Relaxed structures from a DFT study of SiHOCH3 adsorbed on Si-terminated TaSi2(10-12)

They can include metastable forms and reference structures, such as a clean host or a free molecule. Learned potentials proposed many of the starting structures, and made any amorphous part.

A slab (CH4OSi61Ta27), relaxed in rev-vdW-DF2 with the first 45 atoms held:
94
Lattice="14.3049 0 0 -4.6427 10.6756 0 0 0 25" pbc="T T F"
Si 10.787 1.638 6
Si 6.519 2.264 6.038
Si -0.298 5.197 6
Si 9.74 5.822 6.038
Si 2.923 8.755 6
Si -1.344 9.381 6.038
Si 13.721 0.529 6.488
Si 2.636 4.087 6.488
Si 5.857 7.646 6.488
Ta 8.317 0.564 6.88
Si 4.068 1.101 6.86
Ta 11.538 4.123 6.88
Si 7.289 4.66 6.86
Ta 0.454 7.681 6.88
Si 10.509 8.218 6.86
Ta 0.257 3.004 7.31
Ta 3.478 6.563 7.31
Ta 6.698 10.121 7.31
Ta 1.67 0.107 7.74
Ta 4.891 3.665 7.74
Ta 8.112 7.224 7.74
Si 9.069 3.049 7.759
Si -2.015 6.607 7.759
Si 1.205 10.166 7.759
Si 12.182 1.921 8.132
Si 1.098 5.48 8.132
Si 4.319 9.038 8.132
Si 6.761 2.045 8.581
Si 2.493 2.671 8.62
Si 9.981 5.604 8.581
Si 5.714 6.229 8.62
Si -1.103 9.162 8.581
Si 8.935 9.788 8.62
Si 9.695 0.936 9.069
Si -1.389 4.494 9.069
Si 1.831 8.053 9.069
Si 0.042 1.508 9.442
Si 3.263 5.067 9.442
Si 6.483 8.625 9.442
Ta 4.291 0.971 9.461
Ta 7.512 4.53 9.461
Ta 10.733 8.088 9.461
Ta 10.536 3.411 9.891
Ta -0.548 6.97 9.891
Ta 2.672 10.528 9.891
Ta 11.944 0.51 10.291
Ta 0.858 4.059 10.311
Si 8.269 6.998 10.313
Ta 4.089 7.628 10.302
Si -2.824 10.554 10.302
Si 5.057 3.454 10.363
Si 8.187 2.313 10.692
Si 11.403 5.885 10.694
Si 0.325 9.443 10.691
Si 2.764 2.468 11.161
Si 12.782 3.063 11.16
Si 5.954 6.018 11.213
Si 1.697 6.637 11.176
Si 4.908 10.19 11.164
Si 9.136 9.575 11.258
Si 5.632 1.369 11.726
Si 8.895 4.908 11.71
Si -2.217 8.462 11.713
Ta 0.305 1.395 12.04
Ta 6.722 8.523 12.035
Ta 3.495 4.95 12.052
Si 10.412 1.912 12.198
Si -0.701 5.503 12.187
Si 2.53 9.046 12.215
Ta 3.301 0.189 12.361
Ta 6.621 3.811 12.419
Ta 9.767 7.343 12.384
Ta 7.907 0.93 12.845
Ta 11.155 4.471 12.839
Ta 0.053 8.027 12.828
Si 12.23 0.287 12.932
Si 4.32 7.433 12.931
Si 1.107 3.837 12.958
Si 7.395 6.233 13.22
Si -3.716 9.748 13.245
Si 3.088 2.495 13.56
Si 12.837 2.698 13.57
Si 8.941 3.301 13.633
Si 1.652 6.19 13.597
Si -2.219 6.869 13.619
Si 4.941 9.823 13.579
Si 1 10.41 13.616
H 5.98 3.132 14.134
Si 4.764 4.21 14.169
O 4.823 4.671 15.748
H 3.294 6.058 16.101
H 2.889 4.35 16.489
C 3.69 5.109 16.501
H 4.023 5.265 17.535

A slab (CH4OSi61Ta27), relaxed in rev-vdW-DF2 with the first 45 atoms held:
94
Lattice="14.3049 0 0 -4.6427 10.6756 0 0 0 25" pbc="T T F"
Si 10.787 1.638 6
Si 6.519 2.264 6.038
Si -0.298 5.197 6
Si 9.74 5.822 6.038
Si 2.923 8.755 6
Si -1.344 9.381 6.038
Si 13.721 0.529 6.488
Si 2.636 4.087 6.488
Si 5.857 7.646 6.488
Ta 8.317 0.564 6.88
Si 4.068 1.101 6.86
Ta 11.538 4.123 6.88
Si 7.289 4.66 6.86
Ta 0.454 7.681 6.88
Si 10.509 8.218 6.86
Ta 0.257 3.004 7.31
Ta 3.478 6.563 7.31
Ta 6.698 10.121 7.31
Ta 1.67 0.107 7.74
Ta 4.891 3.665 7.74
Ta 8.112 7.224 7.74
Si 9.069 3.049 7.759
Si -2.015 6.607 7.759
Si 1.205 10.166 7.759
Si 12.182 1.921 8.132
Si 1.098 5.48 8.132
Si 4.319 9.038 8.132
Si 6.761 2.045 8.581
Si 2.493 2.671 8.62
Si 9.981 5.604 8.581
Si 5.714 6.229 8.62
Si -1.103 9.162 8.581
Si 8.935 9.788 8.62
Si 9.695 0.936 9.069
Si -1.389 4.494 9.069
Si 1.831 8.053 9.069
Si 0.042 1.508 9.442
Si 3.263 5.067 9.442
Si 6.483 8.625 9.442
Ta 4.291 0.971 9.461
Ta 7.512 4.53 9.461
Ta 10.733 8.088 9.461
Ta 10.536 3.411 9.891
Ta -0.548 6.97 9.891
Ta 2.672 10.528 9.891
Ta 11.944 0.509 10.291
Ta 0.857 4.059 10.31
Si 8.269 6.999 10.313
Ta 4.089 7.627 10.301
Si -2.824 10.554 10.303
Si 5.057 3.454 10.362
Si 8.188 2.313 10.691
Si 11.403 5.885 10.694
Si 0.326 9.442 10.692
Si 2.764 2.467 11.157
Si 12.782 3.064 11.16
Si 5.954 6.017 11.212
Si 1.696 6.636 11.179
Si 4.908 10.189 11.164
Si 9.136 9.575 11.259
Si 5.633 1.368 11.724
Si 8.894 4.908 11.712
Si -2.215 8.463 11.713
Ta 0.305 1.397 12.041
Ta 6.721 8.523 12.035
Ta 3.491 4.949 12.055
Si 10.412 1.911 12.198
Si -0.7 5.504 12.189
Si 2.53 9.045 12.213
Ta 3.303 0.191 12.363
Ta 6.622 3.809 12.417
Ta 9.768 7.343 12.384
Ta 7.909 0.93 12.844
Ta 11.155 4.471 12.839
Ta 0.055 8.026 12.831
Si 12.232 0.286 12.933
Si 4.316 7.432 12.93
Si 1.103 3.842 12.957
Si 7.394 6.234 13.22
Si -3.714 9.748 13.245
Si 3.09 2.501 13.551
Si 12.836 2.698 13.57
Si 8.942 3.297 13.632
Si 1.664 6.197 13.608
Si -2.219 6.869 13.619
Si 4.935 9.817 13.579
Si 1.003 10.408 13.616
H 5.943 3.132 14.12
Si 4.757 4.257 14.162
O 4.731 4.752 15.727
H 6.752 4.898 16.272
C 5.791 4.533 16.669
H 5.881 3.462 16.908
H 5.537 5.089 17.58

A slab (CH4OSi61Ta27), relaxed in rev-vdW-DF2 with the first 45 atoms held:
94
Lattice="14.3049 0 0 -4.6427 10.6756 0 0 0 25" pbc="T T F"
Si 10.787 1.638 6
Si 6.519 2.264 6.038
Si -0.298 5.197 6
Si 9.74 5.822 6.038
Si 2.923 8.755 6
Si -1.344 9.381 6.038
Si 13.721 0.529 6.488
Si 2.636 4.087 6.488
Si 5.857 7.646 6.488
Ta 8.317 0.564 6.88
Si 4.068 1.101 6.86
Ta 11.538 4.123 6.88
Si 7.289 4.66 6.86
Ta 0.454 7.681 6.88
Si 10.509 8.218 6.86
Ta 0.257 3.004 7.31
Ta 3.478 6.563 7.31
Ta 6.698 10.121 7.31
Ta 1.67 0.107 7.74
Ta 4.891 3.665 7.74
Ta 8.112 7.224 7.74
Si 9.069 3.049 7.759
Si -2.015 6.607 7.759
Si 1.205 10.166 7.759
Si 12.182 1.921 8.132
Si 1.098 5.48 8.132
Si 4.319 9.038 8.132
Si 6.761 2.045 8.581
Si 2.493 2.671 8.62
Si 9.981 5.604 8.581
Si 5.714 6.229 8.62
Si -1.103 9.162 8.581
Si 8.935 9.788 8.62
Si 9.695 0.936 9.069
Si -1.389 4.494 9.069
Si 1.831 8.053 9.069
Si 0.042 1.508 9.442
Si 3.263 5.067 9.442
Si 6.483 8.625 9.442
Ta 4.291 0.971 9.461
Ta 7.512 4.53 9.461
Ta 10.733 8.088 9.461
Ta 10.536 3.411 9.891
Ta -0.548 6.97 9.891
Ta 2.672 10.528 9.891
Ta 11.948 0.508 10.299
Si 5.043 3.447 10.329
Ta 0.851 4.066 10.29
Si 8.28 7.006 10.31
Ta 4.093 7.626 10.331
Si -2.822 10.556 10.31
Si 8.178 2.323 10.7
Si 11.395 5.883 10.697
Si 0.317 9.445 10.698
Si 2.695 2.442 11.2
Si 12.775 3.071 11.165
Si 5.987 6.02 11.177
Si 1.697 6.643 11.176
Si 4.899 10.203 11.181
Si 9.148 9.574 11.265
Si 5.632 1.368 11.746
Si 8.855 4.894 11.75
Si -2.216 8.474 11.711
Ta 0.284 1.404 12.023
Ta 6.725 8.55 12.009
Ta 3.519 4.957 12.079
Si 10.408 1.918 12.194
Si -0.684 5.478 12.189
Si 2.519 9.037 12.205
Ta 3.31 0.217 12.384
Ta 6.526 3.793 12.449
Ta 9.769 7.34 12.398
Ta 7.914 0.903 12.836
Ta 11.129 4.466 12.837
Ta 0.046 8.019 12.834
Si 12.205 0.271 12.943
Si 1.134 3.803 12.925
Si 4.373 7.468 12.965
Si 7.368 6.334 13.24
Si -3.709 9.773 13.25
Si 3.965 2.624 13.269
Si 12.757 2.638 13.566
Si 8.9 3.262 13.628
Si 1.627 6.161 13.582
Si -2.215 6.859 13.607
Si 4.907 9.783 13.607
Si 1.009 10.4 13.62
Si 5.267 5.284 14.08
H 6.029 3.695 14.264
O 4.989 5.311 15.701
H 3.326 6.574 15.933
C 4.298 6.345 16.406
H 4.905 7.263 16.444
H 4.123 5.984 17.428

A slab (CH4OSi61Ta27), relaxed in rev-vdW-DF2 with the first 45 atoms held:
94
Lattice="14.3049 0 0 -4.6427 10.6756 0 0 0 25" pbc="T T F"
Si 10.787 1.638 6
Si 6.519 2.264 6.038
Si -0.298 5.197 6
Si 9.74 5.822 6.038
Si 2.923 8.755 6
Si -1.344 9.381 6.038
Si 13.721 0.529 6.488
Si 2.636 4.087 6.488
Si 5.857 7.646 6.488
Ta 8.317 0.564 6.88
Si 4.068 1.101 6.86
Ta 11.538 4.123 6.88
Si 7.289 4.66 6.86
Ta 0.454 7.681 6.88
Si 10.509 8.218 6.86
Ta 0.257 3.004 7.31
Ta 3.478 6.563 7.31
Ta 6.698 10.121 7.31
Ta 1.67 0.107 7.74
Ta 4.891 3.665 7.74
Ta 8.112 7.224 7.74
Si 9.069 3.049 7.759
Si -2.015 6.607 7.759
Si 1.205 10.166 7.759
Si 12.182 1.921 8.132
Si 1.098 5.48 8.132
Si 4.319 9.038 8.132
Si 6.761 2.045 8.581
Si 2.493 2.671 8.62
Si 9.981 5.604 8.581
Si 5.714 6.229 8.62
Si -1.103 9.162 8.581
Si 8.935 9.788 8.62
Si 9.695 0.936 9.069
Si -1.389 4.494 9.069
Si 1.831 8.053 9.069
Si 0.042 1.508 9.442
Si 3.263 5.067 9.442
Si 6.483 8.625 9.442
Ta 4.291 0.971 9.461
Ta 7.512 4.53 9.461
Ta 10.733 8.088 9.461
Ta 10.536 3.411 9.891
Ta -0.548 6.97 9.891
Ta 2.672 10.528 9.891
Ta 11.944 0.51 10.291
Ta 0.858 4.059 10.311
Si 8.269 6.998 10.313
Ta 4.089 7.628 10.302
Si -2.824 10.554 10.302
Si 5.057 3.454 10.363
Si 8.187 2.313 10.692
Si 11.403 5.885 10.694
Si 0.325 9.443 10.691
Si 2.764 2.468 11.161
Si 12.782 3.063 11.16
Si 5.954 6.018 11.213
Si 1.697 6.637 11.176
Si 4.908 10.19 11.164
Si 9.135 9.575 11.258
Si 5.632 1.369 11.725
Si 8.895 4.908 11.711
Si -2.217 8.462 11.713
Ta 0.305 1.395 12.04
Ta 6.722 8.523 12.035
Ta 3.495 4.95 12.052
Si 10.412 1.912 12.198
Si -0.701 5.504 12.187
Si 2.53 9.046 12.215
Ta 3.301 0.189 12.361
Ta 6.621 3.811 12.419
Ta 9.767 7.343 12.384
Ta 7.907 0.93 12.845
Ta 11.155 4.471 12.84
Ta 0.053 8.027 12.828
Si 12.23 0.287 12.932
Si 4.32 7.432 12.931
Si 1.107 3.837 12.958
Si 7.395 6.233 13.22
Si -3.716 9.748 13.245
Si 3.087 2.495 13.56
Si 12.837 2.697 13.57
Si 8.941 3.301 13.633
Si 1.652 6.19 13.598
Si -2.219 6.869 13.619
Si 4.941 9.823 13.579
Si 1 10.41 13.616
H 5.98 3.128 14.131
Si 4.764 4.207 14.169
O 4.822 4.662 15.749
H 3.272 6.018 16.132
H 2.891 4.296 16.481
C 3.681 5.066 16.511
H 4.011 5.204 17.549

A slab (CH4OSi61Ta27), relaxed in rev-vdW-DF2 with the first 45 atoms held:
94
Lattice="14.3049 0 0 -4.6427 10.6756 0 0 0 25" pbc="T T F"
Si 10.787 1.638 6
Si 6.519 2.264 6.038
Si -0.298 5.197 6
Si 9.74 5.822 6.038
Si 2.923 8.755 6
Si -1.344 9.381 6.038
Si 13.721 0.529 6.488
Si 2.636 4.087 6.488
Si 5.857 7.646 6.488
Ta 8.317 0.564 6.88
Si 4.068 1.101 6.86
Ta 11.538 4.123 6.88
Si 7.289 4.66 6.86
Ta 0.454 7.681 6.88
Si 10.509 8.218 6.86
Ta 0.257 3.004 7.31
Ta 3.478 6.563 7.31
Ta 6.698 10.121 7.31
Ta 1.67 0.107 7.74
Ta 4.891 3.665 7.74
Ta 8.112 7.224 7.74
Si 9.069 3.049 7.759
Si -2.015 6.607 7.759
Si 1.205 10.166 7.759
Si 12.182 1.921 8.132
Si 1.098 5.48 8.132
Si 4.319 9.038 8.132
Si 6.761 2.045 8.581
Si 2.493 2.671 8.62
Si 9.981 5.604 8.581
Si 5.714 6.229 8.62
Si -1.103 9.162 8.581
Si 8.935 9.788 8.62
Si 9.695 0.936 9.069
Si -1.389 4.494 9.069
Si 1.831 8.053 9.069
Si 0.042 1.508 9.442
Si 3.263 5.067 9.442
Si 6.483 8.625 9.442
Ta 4.291 0.971 9.461
Ta 7.512 4.53 9.461
Ta 10.733 8.088 9.461
Ta 10.536 3.411 9.891
Ta -0.548 6.97 9.891
Ta 2.672 10.528 9.891
Ta 11.944 0.509 10.291
Ta 0.857 4.059 10.31
Si 8.269 6.999 10.313
Ta 4.089 7.627 10.301
Si -2.824 10.554 10.303
Si 5.057 3.454 10.363
Si 8.188 2.313 10.691
Si 11.403 5.885 10.694
Si 0.326 9.441 10.692
Si 2.764 2.467 11.157
Si 12.782 3.064 11.16
Si 5.954 6.017 11.212
Si 1.696 6.636 11.179
Si 4.908 10.189 11.164
Si 9.136 9.575 11.259
Si 5.633 1.368 11.723
Si 8.894 4.908 11.712
Si -2.215 8.463 11.713
Ta 0.305 1.397 12.041
Ta 6.721 8.523 12.035
Ta 3.491 4.949 12.055
Si 10.413 1.911 12.198
Si -0.7 5.504 12.189
Si 2.53 9.045 12.213
Ta 3.303 0.191 12.363
Ta 6.622 3.809 12.417
Ta 9.768 7.343 12.383
Ta 7.909 0.929 12.844
Ta 11.155 4.471 12.839
Ta 0.055 8.026 12.831
Si 12.232 0.286 12.933
Si 4.316 7.432 12.93
Si 1.103 3.842 12.957
Si 7.394 6.234 13.22
Si -3.714 9.748 13.245
Si 3.088 2.5 13.551
Si 12.836 2.698 13.57
Si 8.942 3.297 13.632
Si 1.664 6.197 13.608
Si -2.219 6.869 13.619
Si 4.936 9.817 13.579
Si 1.003 10.408 13.616
H 5.946 3.13 14.121
Si 4.757 4.252 14.163
O 4.73 4.742 15.73
H 6.722 5.086 16.282
C 5.815 4.583 16.655
H 6.035 3.516 16.818
H 5.505 5.04 17.602
